Relaxed point defects in CaMgSe2 (R-3m)

Each is one defect in a periodic cell, named by the atoms that it adds and removes. Nearby atoms may have rearranged, and its site needn't be the most stable one. Unless it was free, the lattice is the bulk crystal's, which may come from another functional.

Se in place of one Mg atom (Ca12Mg11Se25, charge -3, atomic moments summing to 0.6 μB), relaxed in r2SCAN:
48
Lattice="-8.0684 2.3291 -6.5887 -2.0171 -8.152 -6.5887 -10.0854 1.1646 6.5887" pbc="T T T"
Mg -10.075 -3.523 -9.883
Se -6.181 -5.798 -8.363
Se -8.111 -2.452 -8.365
Se -12.012 -2.335 -8.373
Se -10.154 -5.861 -8.341
Ca -16.274 -4.597 -6.815
Ca -10.036 -1.127 -6.621
Ca -12.111 -4.667 -6.507
Ca -8.176 -4.72 -6.497
Ca -4.174 -4.614 -6.515
Ca -6.081 -1.31 -6.516
Ca -13.96 -1.074 -6.445
Se -7.966 -7.088 -4.862
Se -14.214 -3.503 -4.872
Se -10.121 -3.353 -4.864
Se -3.984 -7.008 -4.815
Se -18.189 -3.516 -4.778
Se -6.091 -3.518 -4.779
Se -12.032 0.04 -4.755
Se -8.06 0.05 -4.815
Mg -14.169 -5.83 -3.375
Mg -6.036 -5.884 -3.323
Mg -16.176 -2.353 -3.298
Mg -12.121 -2.412 -3.302
Mg -8.113 -2.289 -3.322
Mg -4.04 -2.333 -3.275
Mg -14.2 1.189 -3.3
Mg -10.067 1.174 -3.295
Mg -6.072 1.187 -3.295
Se -9.815 -5.652 -2.097
Se -12.619 -4.493 -1.763
Se -7.511 -4.341 -1.76
Se -14.132 -1.172 -1.828
Se -10.078 -1.172 -1.789
Se -2.027 -1.17 -1.829
Se -6.013 -1.084 -1.785
Se -16.249 1.802 -1.759
Se -12.105 2.339 -1.789
Ca -11.924 -6.884 -0.303
Ca -10.101 -3.637 -0.217
Ca -12.145 -0.025 -0.038
Ca -3.978 0.024 -0.031
Ca -8.078 -0.003 0.081
Se -8.12 -2.406 1.719
Se -10.206 1.093 1.721
Se -12.116 -2.364 1.753
Se -14.155 1.167 1.752
Mg -10.112 -1.204 3.217

Ca in place of one Se atom (Ca13Mg12Se23, charge +2), loosely relaxed in r2SCAN:
48
Lattice="-8.0684 2.3291 -6.5887 -2.0171 -8.152 -6.5887 -10.0854 1.1646 6.5887" pbc="T T T"
Mg -10.025 -2.829 -9.9
Ca -10.132 -5.804 -9.456
Se -12.082 -2.336 -8.36
Se -6.029 -5.819 -8.321
Se -8.049 -2.31 -8.319
Ca -16.15 -4.654 -6.58
Ca -12.064 -4.654 -6.508
Ca -8.105 -4.685 -6.506
Ca -10.085 -1.162 -6.547
Se -12.275 -0.103 -4.895
Se -8.043 -7.012 -4.754
Se -14.163 -3.528 -4.792
Se -10.088 -3.458 -4.753
Se -6.043 -3.488 -4.774
Se -3.987 -7.013 -4.715
Se -18.222 -3.514 -4.663
Se -8.075 0.072 -4.685
Mg -14.038 -5.826 -3.275
Mg -10.079 -5.819 -3.296
Mg -6.065 -5.813 -3.281
Mg -12.165 -2.41 -3.279
Mg -8.066 -2.351 -3.271
Mg -16.099 -2.305 -3.261
Mg -4.036 -2.328 -3.276
Mg -10.636 0.826 -3.347
Mg -5.497 0.877 -3.289
Mg -14.221 1.153 -3.283
Se -12.099 -4.654 -1.753
Se -8.099 -4.68 -1.778
Se -10.053 -1.175 -1.79
Se -6.043 -1.171 -1.761
Se -2.03 -1.174 -1.772
Se -14.105 -1.149 -1.778
Se -12.081 2.367 -1.798
Se -16.13 2.335 -1.749
Ca -12.017 0.061 -0.092
Ca -14.107 -3.469 0.01
Ca -10.089 -3.504 0.004
Ca -6.136 -3.549 -0.047
Ca -16.113 0.006 0.018
Ca -4.034 -0.004 0.041
Ca -8.043 0.038 0.061
Se -12.091 -2.156 1.682
Se -13.984 1.103 1.696
Se -8.117 -2.345 1.794
Se -10.061 1.178 1.818
Mg -10.04 -1.081 3.31
Ca -10.096 1.162 6.543

Ca in place of one Se atom (Ca13Mg12Se23, charge +4), loosely relaxed in r2SCAN:
48
Lattice="-8.0684 2.3291 -6.5887 -2.0171 -8.152 -6.5887 -10.0854 1.1646 6.5887" pbc="T T T"
Mg -9.977 -2.794 -9.969
Ca -10.206 -5.804 -9.533
Se -12.012 -2.431 -8.365
Se -6.142 -5.808 -8.281
Se -8.081 -2.392 -8.266
Ca -16.156 -4.665 -6.62
Ca -10.093 -1.16 -6.56
Ca -7.9 -4.565 -6.296
Ca -12.257 -4.527 -6.335
Se -12.326 -0.134 -4.937
Se -8.06 -7.007 -4.785
Se -10.089 -3.475 -4.784
Se -3.989 -7.029 -4.741
Se -14.267 -3.498 -4.734
Se -5.95 -3.433 -4.683
Se -8.087 0.105 -4.678
Se -18.284 -3.546 -4.607
Mg -10.672 0.787 -3.462
Mg -5.471 0.898 -3.384
Mg -14.051 -5.84 -3.287
Mg -10.079 -5.821 -3.292
Mg -6.032 -5.821 -3.266
Mg -12.204 -2.392 -3.278
Mg -3.966 -2.286 -3.287
Mg -14.225 1.106 -3.29
Mg -16.142 -2.331 -3.175
Mg -8.056 -2.326 -3.25
Se -8.1 -4.684 -1.803
Se -12.118 -4.647 -1.786
Se -2.025 -1.171 -1.795
Se -14.096 -1.143 -1.772
Se -9.979 -1.09 -1.793
Se -6.083 -1.078 -1.771
Se -16.128 2.316 -1.779
Se -11.934 2.379 -1.81
Ca -6.151 -3.559 -0.092
Ca -12 0.069 -0.123
Ca -14.099 -3.46 -0.002
Ca -10.107 -3.516 -0.031
Ca -16.095 0.014 0.012
Ca -4.043 -0.013 0.021
Ca -8.033 -0.207 0.236
Se -12.066 -2.13 1.647
Se -13.946 1.115 1.665
Se -10.009 1.207 1.75
Se -8.145 -2.455 1.852
Mg -10.056 -1.077 3.296
Ca -10.099 1.164 6.497

Ca in place of one Se atom (Ca13Mg12Se23, charge -2), relaxed in r2SCAN:
48
Lattice="-8.0684 2.3291 -6.5887 -2.0171 -8.152 -6.5887 -10.0854 1.1646 6.5887" pbc="T T T"
Ca -10.136 -5.855 -9.86
Mg -10.028 -2.966 -9.432
Se -5.732 -5.73 -8.335
Se -12.297 -2.186 -8.339
Se -7.83 -2.101 -8.337
Ca -11.984 -4.74 -6.956
Ca -8.144 -4.704 -6.928
Ca -16.194 -4.618 -6.494
Ca -14.187 -1.204 -6.482
Ca -10.099 -1.212 -6.549
Se -8.126 -6.966 -4.862
Se -10.095 -3.553 -4.863
Se -6.099 -3.522 -4.863
Se -4.114 -6.966 -4.828
Se -18.131 -3.476 -4.75
Se -14.068 -3.545 -4.823
Se -8.084 -0.08 -4.829
Se -12.154 -0.03 -4.781
Mg -13.991 -5.821 -3.297
Mg -10.053 -5.803 -3.318
Mg -6.135 -5.803 -3.347
Mg -12.116 -2.448 -3.319
Mg -8.093 -2.41 -3.347
Mg -4.101 -2.367 -3.297
Mg -16.045 -2.276 -3.28
Mg -14.232 1.212 -3.32
Mg -10.615 0.867 -2.853
Mg -5.564 0.95 -2.841
Se -12.067 -4.705 -1.754
Se -8.093 -4.67 -1.774
Se -10.186 -1.472 -1.75
Se -2.053 -1.184 -1.767
Se -14.06 -1.129 -1.753
Se -16.163 2.386 -1.755
Se -6.024 -1.403 -1.748
Se -12.425 2.399 -1.749
Ca -8.081 0.147 -0.367
Ca -0.052 -0.028 -0.057
Ca -4.083 0.014 0.039
Ca -12.016 0.051 0.028
Ca -10.078 -3.559 0.093
Ca -14.037 -3.447 0.094
Ca -16.055 0.047 0.09
Se -12.069 -2.255 1.848
Se -8.086 -2.259 1.765
Se -14.041 1.156 1.848
Se -10.024 1.201 1.759
Mg -10.02 -1.054 3.29

Ca in place of one Se atom (Ca13Mg12Se23, charge -4), loosely relaxed in r2SCAN:
48
Lattice="-8.0684 2.3291 -6.5887 -2.0171 -8.152 -6.5887 -10.0854 1.1646 6.5887" pbc="T T T"
Ca -10.164 -5.829 -9.781
Mg -10.023 -2.949 -9.398
Se -5.732 -5.729 -8.337
Se -12.293 -2.183 -8.314
Se -7.835 -2.085 -8.321
Ca -11.939 -4.772 -6.956
Ca -8.231 -4.746 -6.98
Ca -16.202 -4.615 -6.499
Ca -14.191 -1.202 -6.488
Ca -10.092 -1.19 -6.532
Se -8.096 -6.956 -4.859
Se -4.109 -6.965 -4.855
Se -10.067 -3.523 -4.852
Se -6.09 -3.521 -4.858
Se -18.145 -3.512 -4.78
Se -14.064 -3.547 -4.817
Se -8.055 -0.053 -4.817
Se -12.169 -0.032 -4.752
Mg -6.1 -5.818 -3.355
Mg -13.991 -5.829 -3.276
Mg -10.038 -5.794 -3.334
Mg -12.118 -2.448 -3.312
Mg -8.078 -2.387 -3.344
Mg -4.087 -2.359 -3.262
Mg -16.079 -2.294 -3.294
Mg -14.227 1.212 -3.319
Mg -5.588 0.981 -2.871
Mg -10.62 0.843 -2.831
Se -12.058 -4.701 -1.764
Se -8.089 -4.673 -1.778
Se -14.063 -1.133 -1.754
Se -16.141 2.394 -1.772
Se -10.19 -1.481 -1.738
Se -6.034 -1.394 -1.74
Se -2.054 -1.188 -1.743
Se -12.419 2.394 -1.748
Ca -8.091 0.213 -0.382
Ca -4.083 0.018 0.021
Ca -10.085 -3.585 0.1
Ca -14.02 -3.445 0.087
Ca -12.018 0.046 0.055
Ca -16.041 0.057 0.087
Se -8.093 -2.255 1.77
Se -10.026 1.203 1.789
Se -12.064 -2.253 1.861
Se -14.031 1.157 1.859
Mg -10.026 -1.046 3.312
Ca -10.104 1.149 6.557

Ca in place of one Se atom (Ca13Mg12Se23, charge +3, atomic moments summing to 0.2 μB), loosely relaxed in r2SCAN:
48
Lattice="-8.0684 2.3291 -6.5887 -2.0171 -8.152 -6.5887 -10.0854 1.1646 6.5887" pbc="T T T"
Mg -9.973 -2.801 -9.948
Ca -10.205 -5.8 -9.441
Se -12.031 -2.395 -8.375
Se -6.082 -5.814 -8.309
Se -8.058 -2.344 -8.293
Ca -16.136 -4.663 -6.603
Ca -10.086 -1.159 -6.555
Ca -12.122 -4.613 -6.422
Ca -8.041 -4.649 -6.424
Se -12.316 -0.13 -4.931
Se -8.044 -7.017 -4.753
Se -14.199 -3.52 -4.773
Se -10.086 -3.457 -4.751
Se -3.99 -7.034 -4.724
Se -6.019 -3.472 -4.738
Se -8.091 0.104 -4.662
Se -18.27 -3.535 -4.601
Mg -10.667 0.791 -3.44
Mg -5.485 0.902 -3.352
Mg -14.046 -5.833 -3.274
Mg -10.08 -5.822 -3.282
Mg -6.045 -5.822 -3.281
Mg -12.185 -2.405 -3.279
Mg -8.063 -2.335 -3.262
Mg -4.01 -2.314 -3.283
Mg -14.226 1.128 -3.29
Mg -16.109 -2.31 -3.225
Se -8.102 -4.686 -1.788
Se -12.108 -4.648 -1.758
Se -2.03 -1.178 -1.783
Se -14.097 -1.144 -1.777
Se -10.01 -1.115 -1.793
Se -6.061 -1.118 -1.776
Se -11.977 2.368 -1.809
Se -16.125 2.323 -1.749
Ca -6.146 -3.559 -0.084
Ca -12.002 0.071 -0.108
Ca -14.116 -3.469 0.007
Ca -10.094 -3.497 -0.016
Ca -16.11 0.003 0.022
Ca -4.035 -0.009 0.026
Ca -8.04 -0.04 0.141
Se -12.084 -2.136 1.657
Se -13.965 1.105 1.678
Se -8.129 -2.382 1.81
Se -10.043 1.188 1.812
Mg -10.043 -1.077 3.308
Ca -10.104 1.162 6.524

Ca in place of one Se atom (Ca13Mg12Se23, charge +1, atomic moments summing to 0.4 μB), loosely relaxed in r2SCAN:
48
Lattice="-8.0684 2.3291 -6.5887 -2.0171 -8.152 -6.5887 -10.0854 1.1646 6.5887" pbc="T T T"
Mg -9.975 -2.921 -9.706
Ca -10.186 -5.858 -9.535
Se -12.157 -2.269 -8.356
Se -5.89 -5.787 -8.3
Se -7.952 -2.198 -8.297
Ca -8.126 -4.689 -6.688
Ca -16.154 -4.651 -6.557
Ca -12.042 -4.637 -6.59
Ca -10.099 -1.162 -6.574
Ca -3.99 -4.642 -6.526
Ca -6.016 -1.128 -6.521
Se -12.301 -0.116 -4.905
Se -8.054 -6.987 -4.798
Se -14.133 -3.533 -4.8
Se -10.077 -3.478 -4.797
Se -6.075 -3.505 -4.817
Se -4.063 -7.065 -4.749
Se -18.178 -3.503 -4.704
Se -8.155 0.023 -4.734
Mg -10.685 0.804 -3.354
Mg -14.022 -5.818 -3.269
Mg -10.067 -5.811 -3.309
Mg -6.072 -5.801 -3.307
Mg -12.152 -2.419 -3.285
Mg -8.061 -2.359 -3.303
Mg -16.097 -2.304 -3.261
Mg -4.06 -2.342 -3.27
Mg -14.221 1.17 -3.288
Mg -5.528 0.973 -3.117
Se -12.071 -4.653 -1.755
Se -8.112 -4.683 -1.788
Se -10.068 -1.175 -1.783
Se -6.03 -1.243 -1.766
Se -2.014 -1.161 -1.775
Se -14.083 -1.139 -1.761
Se -16.116 2.358 -1.754
Se -12.095 2.351 -1.791
Ca -6.166 -3.559 -0.035
Ca -10.09 -3.512 0.031
Ca -12.035 0.043 -0.016
Ca -8.022 0.047 -0.008
Ca -4.041 -0.012 0.014
Se -8.109 -2.319 1.786
Se -12.082 -2.225 1.768
Se -14.025 1.136 1.772
Se -10.044 1.189 1.8
Mg -10.029 -1.075 3.317
Ca -10.091 1.163 6.555

Ca in place of one Se atom (Ca13Mg12Se23, charge -1, atomic moments summing to 0.4 μB), relaxed in r2SCAN:
48
Lattice="-8.0684 2.3291 -6.5887 -2.0171 -8.152 -6.5887 -10.0854 1.1646 6.5887" pbc="T T T"
Ca -10.138 -5.858 -9.799
Mg -10.046 -2.955 -9.468
Se -5.775 -5.757 -8.33
Se -12.28 -2.178 -8.336
Se -7.868 -2.117 -8.334
Ca -8.177 -4.714 -6.899
Ca -11.997 -4.651 -6.817
Ca -10.094 -1.191 -6.565
Ca -16.181 -4.634 -6.518
Ca -3.975 -4.628 -6.5
Ca -14.224 -1.223 -6.512
Ca -5.995 -1.128 -6.503
Se -6.102 -3.521 -4.861
Se -8.089 -6.974 -4.833
Se -4.099 -6.997 -4.81
Se -18.133 -3.481 -4.759
Se -14.081 -3.546 -4.819
Se -10.086 -3.517 -4.831
Se -12.21 -0.064 -4.834
Se -8.108 -0.055 -4.813
Mg -14 -5.817 -3.297
Mg -10.053 -5.803 -3.322
Mg -6.108 -5.79 -3.343
Mg -12.12 -2.437 -3.305
Mg -8.069 -2.392 -3.344
Mg -4.093 -2.362 -3.303
Mg -16.072 -2.292 -3.282
Mg -14.223 1.204 -3.305
Mg -10.668 0.833 -3.059
Mg -5.557 0.928 -2.891
Se -12.065 -4.678 -1.764
Se -8.1 -4.674 -1.782
Se -2.027 -1.169 -1.784
Se -14.073 -1.137 -1.759
Se -16.136 2.377 -1.765
Se -6.011 -1.38 -1.744
Se -10.146 -1.337 -1.738
Se -12.285 2.365 -1.739
Ca -8.016 0.082 -0.214
Ca -12.062 0.022 0.048
Ca -4.058 0.005 0.028
Ca -10.088 -3.543 0.07
Se -10.025 1.201 1.736
Se -12.08 -2.265 1.834
Se -8.094 -2.271 1.77
Se -14.049 1.15 1.83
Mg -10.022 -1.062 3.291
Ca -10.115 1.148 6.531

Ca in place of one Se atom (Ca13Mg12Se23, charge -3, atomic moments summing to 0.4 μB), relaxed in r2SCAN:
48
Lattice="-8.0684 2.3291 -6.5887 -2.0171 -8.152 -6.5887 -10.0854 1.1646 6.5887" pbc="T T T"
Ca -10.141 -5.839 -9.789
Mg -10.023 -2.956 -9.418
Se -5.724 -5.732 -8.337
Se -12.299 -2.179 -8.322
Se -7.829 -2.086 -8.332
Ca -11.937 -4.765 -6.954
Ca -8.212 -4.738 -6.946
Ca -16.181 -4.612 -6.5
Ca -14.194 -1.204 -6.477
Ca -10.089 -1.213 -6.54
Se -4.108 -6.966 -4.85
Se -6.093 -3.517 -4.851
Se -8.104 -6.969 -4.838
Se -18.132 -3.489 -4.795
Se -14.068 -3.542 -4.808
Se -10.086 -3.528 -4.832
Se -8.074 -0.065 -4.836
Se -12.163 -0.032 -4.782
Mg -6.11 -5.813 -3.354
Mg -13.99 -5.825 -3.279
Mg -10.047 -5.8 -3.328
Mg -12.113 -2.443 -3.314
Mg -8.084 -2.386 -3.346
Mg -4.098 -2.364 -3.282
Mg -16.07 -2.291 -3.286
Mg -14.227 1.215 -3.318
Mg -10.613 0.86 -2.856
Mg -5.571 0.964 -2.851
Se -12.063 -4.698 -1.751
Se -8.08 -4.665 -1.777
Se -2.061 -1.189 -1.751
Se -16.153 2.387 -1.755
Se -10.193 -1.467 -1.736
Se -6.024 -1.405 -1.737
Se -14.066 -1.131 -1.749
Se -12.421 2.389 -1.742
Ca -8.08 0.207 -0.376
Ca -4.088 0.027 0.033
Ca -0.039 -0.023 -0.034
Ca -12.008 0.056 0.037
Ca -10.069 -3.558 0.091
Ca -14.042 -3.442 0.095
Ca -16.052 0.043 0.095
Se -12.066 -2.251 1.845
Se -8.089 -2.262 1.782
Se -14.033 1.157 1.846
Se -10.039 1.194 1.794
Mg -10.025 -1.048 3.308

Mg in place of one Se atom (Ca12Mg13Se23, charge +2), loosely relaxed in r2SCAN:
48
Lattice="-8.0684 2.3291 -6.5887 -2.0171 -8.152 -6.5887 -10.0854 1.1646 6.5887" pbc="T T T"
Mg -10.065 -2.968 -9.883
Mg -10.087 -5.822 -9.491
Se -6.018 -5.832 -8.318
Se -12.098 -2.299 -8.345
Se -8.062 -2.292 -8.319
Ca -16.164 -4.656 -6.567
Ca -8.069 -4.657 -6.569
Ca -12.099 -4.64 -6.588
Ca -10.082 -1.139 -6.54
Se -12.23 -0.072 -4.854
Se -8.065 -6.991 -4.813
Se -14.153 -3.526 -4.799
Se -10.088 -3.486 -4.813
Se -6.053 -3.493 -4.779
Se -3.938 -7.033 -4.635
Se -18.241 -3.539 -4.62
Se -8.059 0.106 -4.637
Mg -14.039 -5.828 -3.292
Mg -10.077 -5.816 -3.309
Mg -6.074 -5.81 -3.272
Mg -12.154 -2.4 -3.291
Mg -8.069 -2.352 -3.271
Mg -16.11 -2.312 -3.252
Mg -4.028 -2.323 -3.271
Mg -10.528 0.912 -3.326
Mg -5.59 0.923 -3.293
Mg -14.209 1.159 -3.29
Se -12.098 -4.659 -1.764
Se -8.099 -4.673 -1.772
Se -14.121 -1.162 -1.778
Se -10.075 -1.188 -1.788
Se -6.024 -1.172 -1.755
Se -2.007 -1.156 -1.772
Se -16.139 2.339 -1.764
Se -12.123 2.355 -1.79
Ca -12.054 0.031 -0.068
Ca -14.101 -3.479 0.022
Ca -10.098 -3.513 0.019
Ca -6.117 -3.53 -0.018
Ca -16.117 0.012 0.022
Ca -8.052 -0.003 0.002
Ca -4.011 -0.007 0.049
Se -12.094 -2.205 1.724
Se -14.011 1.113 1.725
Se -8.113 -2.34 1.79
Se -10.044 1.19 1.757
Mg -10.051 -1.089 3.296
Ca -10.087 1.167 6.57

Mg in place of one Se atom (Ca12Mg13Se23, charge +4), loosely relaxed in r2SCAN:
48
Lattice="-8.0684 2.3291 -6.5887 -2.0171 -8.152 -6.5887 -10.0854 1.1646 6.5887" pbc="T T T"
Mg -10.137 -5.832 -10.372
Mg -10.007 -2.844 -9.84
Se -6.06 -5.805 -8.258
Se -12.073 -2.375 -8.334
Se -8.055 -2.335 -8.253
Ca -16.152 -4.68 -6.591
Ca -10.116 -1.155 -6.546
Ca -12.235 -4.554 -6.397
Ca -7.928 -4.576 -6.373
Se -12.279 -0.101 -4.878
Se -8.062 -6.991 -4.797
Se -10.084 -3.483 -4.796
Se -4.004 -7.018 -4.699
Se -14.238 -3.499 -4.737
Se -5.987 -3.453 -4.697
Se -8.086 0.061 -4.678
Se -18.232 -3.532 -4.578
Mg -14.054 -5.822 -3.294
Mg -10.067 -5.81 -3.308
Mg -12.176 -2.378 -3.284
Mg -4.013 -2.315 -3.27
Mg -10.649 0.823 -3.315
Mg -5.472 0.908 -3.255
Mg -14.197 1.129 -3.285
Mg -6.09 -5.801 -3.224
Mg -8.07 -2.377 -3.217
Mg -16.079 -2.294 -3.138
Se -8.112 -4.684 -1.763
Se -12.107 -4.624 -1.791
Se -2.05 -1.182 -1.804
Se -10.018 -1.143 -1.766
Se -16.111 2.315 -1.788
Se -12.038 2.376 -1.774
Se -14.083 -1.139 -1.749
Se -6.078 -1.121 -1.743
Ca -12.019 0.051 -0.057
Ca -10.115 -3.499 0.001
Ca -6.144 -3.548 -0.028
Ca -14.079 -3.446 0.023
Ca -16.077 0.018 0.028
Ca -4.046 -0.028 0.04
Ca -8.046 -0.169 0.19
Se -12.074 -2.179 1.715
Se -13.981 1.121 1.719
Se -10.019 1.203 1.764
Se -8.131 -2.428 1.852
Mg -10.05 -1.103 3.294
Ca -10.104 1.16 6.319

Mg in place of one Se atom (Ca12Mg13Se23, charge -2), loosely relaxed in r2SCAN:
48
Lattice="-8.0684 2.3291 -6.5887 -2.0171 -8.152 -6.5887 -10.0854 1.1646 6.5887" pbc="T T T"
Mg -10.064 -3.156 -9.62
Mg -10.095 -5.823 -9.019
Se -5.808 -5.766 -8.368
Se -12.227 -2.195 -8.362
Se -7.898 -2.142 -8.37
Ca -12.039 -4.703 -6.871
Ca -8.116 -4.683 -6.864
Ca -10.073 -1.194 -6.576
Ca -3.976 -4.652 -6.528
Ca -16.194 -4.621 -6.526
Ca -14.148 -1.178 -6.527
Ca -8.097 2.313 -6.48
Se -8.114 -6.968 -4.868
Se -10.092 -3.542 -4.868
Se -6.094 -3.517 -4.871
Se -4.07 -6.98 -4.762
Se -14.072 -3.53 -4.839
Se -12.125 -0.012 -4.784
Se -8.079 -0.037 -4.764
Se -18.157 -3.496 -4.729
Mg -14.012 -5.829 -3.288
Mg -10.063 -5.807 -3.321
Mg -6.101 -5.81 -3.346
Mg -12.113 -2.426 -3.305
Mg -8.083 -2.375 -3.347
Mg -16.09 -2.302 -3.3
Mg -4.067 -2.344 -3.287
Mg -14.211 1.206 -3.305
Mg -10.388 0.993 -3.044
Mg -5.754 1.019 -3.034
Se -12.07 -4.72 -1.758
Se -8.081 -4.661 -1.788
Se -10.17 -1.408 -1.776
Se -5.997 -1.333 -1.771
Se -2.012 -1.158 -1.765
Se -14.092 -1.145 -1.776
Se -16.178 2.394 -1.76
Se -12.359 2.38 -1.776
Ca -8.077 0.084 -0.284
Ca -12.043 0.037 -0.03
Ca -4.054 0.029 0.014
Ca -10.086 -3.556 0.067
Ca -16.103 0.051 0.059
Se -10.045 1.189 1.74
Se -12.084 -2.274 1.822
Se -8.079 -2.267 1.751
Se -14.064 1.156 1.82
Mg -10.04 -1.063 3.301

Mg in place of one Se atom (Ca12Mg13Se23, charge -4), loosely relaxed in r2SCAN:
48
Lattice="-8.0684 2.3291 -6.5887 -2.0171 -8.152 -6.5887 -10.0854 1.1646 6.5887" pbc="T T T"
Ca -10.101 -5.831 -12.962
Mg -10.052 -3.342 -9.704
Mg -10.104 -5.831 -8.682
Se -5.847 -5.761 -8.416
Se -12.225 -2.228 -8.384
Se -7.915 -2.18 -8.411
Ca -12.022 -4.718 -6.783
Ca -8.156 -4.709 -6.795
Ca -16.148 -4.615 -6.581
Ca -10.091 -1.247 -6.628
Ca -14.145 -1.178 -6.546
Se -4.179 -6.938 -4.889
Se -6.07 -3.505 -4.877
Se -18.014 -3.413 -4.868
Se -8.092 -0.148 -4.887
Se -8.092 -6.997 -4.791
Se -14.034 -3.521 -4.83
Se -10.107 -3.509 -4.792
Se -12.102 0 -4.803
Mg -6.079 -5.822 -3.358
Mg -8.082 -2.354 -3.356
Mg -14.046 -5.837 -3.267
Mg -10.078 -5.818 -3.342
Mg -12.088 -2.405 -3.3
Mg -4.085 -2.359 -3.286
Mg -16.099 -2.306 -3.345
Mg -14.178 1.216 -3.3
Mg -10.259 1.067 -3.124
Mg -5.905 1.117 -3.117
Se -8.064 -4.653 -1.837
Se -10.17 -1.351 -1.771
Se -6.025 -1.321 -1.798
Se -14.089 -1.146 -1.802
Se -12.31 2.349 -1.769
Se -12.071 -4.731 -1.742
Se -2.017 -1.163 -1.739
Se -16.186 2.397 -1.743
Ca -8.079 0.099 -0.197
Ca -14.085 -3.483 0.011
Ca -10.057 -3.52 0.012
Ca -16.108 0.023 0.011
Ca -12.057 0.025 -0.015
Ca -4.112 0.038 -0.044
Se -12.096 -2.319 1.818
Se -8.051 -2.242 1.762
Se -10.107 1.15 1.814
Se -14.106 1.167 1.817
Mg -10.061 -1.092 3.326

Mg in place of one Se atom (Ca12Mg13Se23, charge +3, atomic moments summing to 0.3 μB), loosely relaxed in r2SCAN:
48
Lattice="-8.0684 2.3291 -6.5887 -2.0171 -8.152 -6.5887 -10.0854 1.1646 6.5887" pbc="T T T"
Mg -10.096 -5.828 -9.935
Mg -10.054 -2.902 -9.852
Se -6.036 -5.821 -8.291
Se -12.093 -2.321 -8.335
Se -8.062 -2.312 -8.291
Ca -16.164 -4.667 -6.574
Ca -12.162 -4.596 -6.509
Ca -8.006 -4.62 -6.484
Ca -10.098 -1.144 -6.539
Se -12.249 -0.083 -4.86
Se -8.062 -6.99 -4.805
Se -14.189 -3.517 -4.774
Se -10.086 -3.485 -4.805
Se -3.946 -7.033 -4.652
Se -6.026 -3.478 -4.749
Se -8.062 0.1 -4.655
Se -18.245 -3.542 -4.612
Mg -14.043 -5.825 -3.291
Mg -10.075 -5.815 -3.304
Mg -12.165 -2.392 -3.288
Mg -4.023 -2.321 -3.269
Mg -10.593 0.877 -3.311
Mg -5.525 0.898 -3.263
Mg -14.208 1.145 -3.287
Mg -6.083 -5.799 -3.246
Mg -8.066 -2.363 -3.247
Mg -16.1 -2.305 -3.206
Se -8.107 -4.676 -1.767
Se -12.101 -4.645 -1.775
Se -14.106 -1.154 -1.768
Se -10.052 -1.17 -1.783
Se -2.024 -1.165 -1.786
Se -16.128 2.329 -1.775
Se -12.097 2.367 -1.783
Se -6.042 -1.158 -1.746
Ca -12.043 0.037 -0.064
Ca -14.09 -3.461 0.021
Ca -10.109 -3.508 0.013
Ca -6.13 -3.538 -0.016
Ca -16.095 0.014 0.021
Ca -4.025 -0.018 0.049
Ca -8.045 -0.081 0.081
Se -12.087 -2.194 1.724
Se -13.996 1.114 1.725
Se -8.124 -2.376 1.814
Se -10.031 1.197 1.755
Mg -10.051 -1.094 3.297
Ca -10.09 1.164 6.473

Mg in place of one Se atom (Ca12Mg13Se23, charge +1, atomic moments summing to 0.3 μB), relaxed in r2SCAN:
48
Lattice="-8.0684 2.3291 -6.5887 -2.0171 -8.152 -6.5887 -10.0854 1.1646 6.5887" pbc="T T T"
Mg -10.111 -3.02 -9.794
Mg -9.991 -5.765 -9.298
Se -5.964 -5.826 -8.332
Se -12.158 -2.243 -8.346
Se -8.029 -2.247 -8.333
Ca -12.068 -4.625 -6.656
Ca -16.168 -4.656 -6.55
Ca -8.088 -4.667 -6.644
Ca -4.016 -4.664 -6.553
Ca -14.199 -1.208 -6.581
Ca -10.087 -1.142 -6.56
Ca -6.049 -1.142 -6.554
Ca -8.071 2.329 -6.573
Se -8.071 -6.986 -4.826
Se -14.13 -3.53 -4.806
Se -10.087 -3.495 -4.825
Se -6.075 -3.507 -4.811
Se -12.222 -0.068 -4.841
Se -3.997 -7.052 -4.686
Se -8.105 0.062 -4.691
Se -18.231 -3.534 -4.629
Mg -10.463 0.949 -3.361
Mg -14.034 -5.823 -3.289
Mg -10.079 -5.817 -3.316
Mg -6.074 -5.809 -3.295
Mg -12.139 -2.393 -3.285
Mg -8.07 -2.351 -3.297
Mg -16.117 -2.315 -3.259
Mg -4.044 -2.332 -3.27
Mg -14.195 1.168 -3.285
Mg -5.658 0.908 -3.205
Se -12.083 -4.66 -1.763
Se -8.108 -4.677 -1.775
Se -6.007 -1.251 -1.757
Se -14.116 -1.159 -1.772
Se -10.08 -1.185 -1.789
Se -1.995 -1.148 -1.783
Se -12.122 2.349 -1.79
Se -16.131 2.353 -1.763
Ca -8.024 0.016 -0.067
Ca -10.101 -3.518 0.036
Ca -12.059 0.028 -0.047
Ca -4.017 -0.01 0.029
Se -10.039 1.192 1.735
Se -8.106 -2.318 1.781
Se -12.102 -2.234 1.755
Se -14.039 1.12 1.756
Mg -10.045 -1.087 3.299
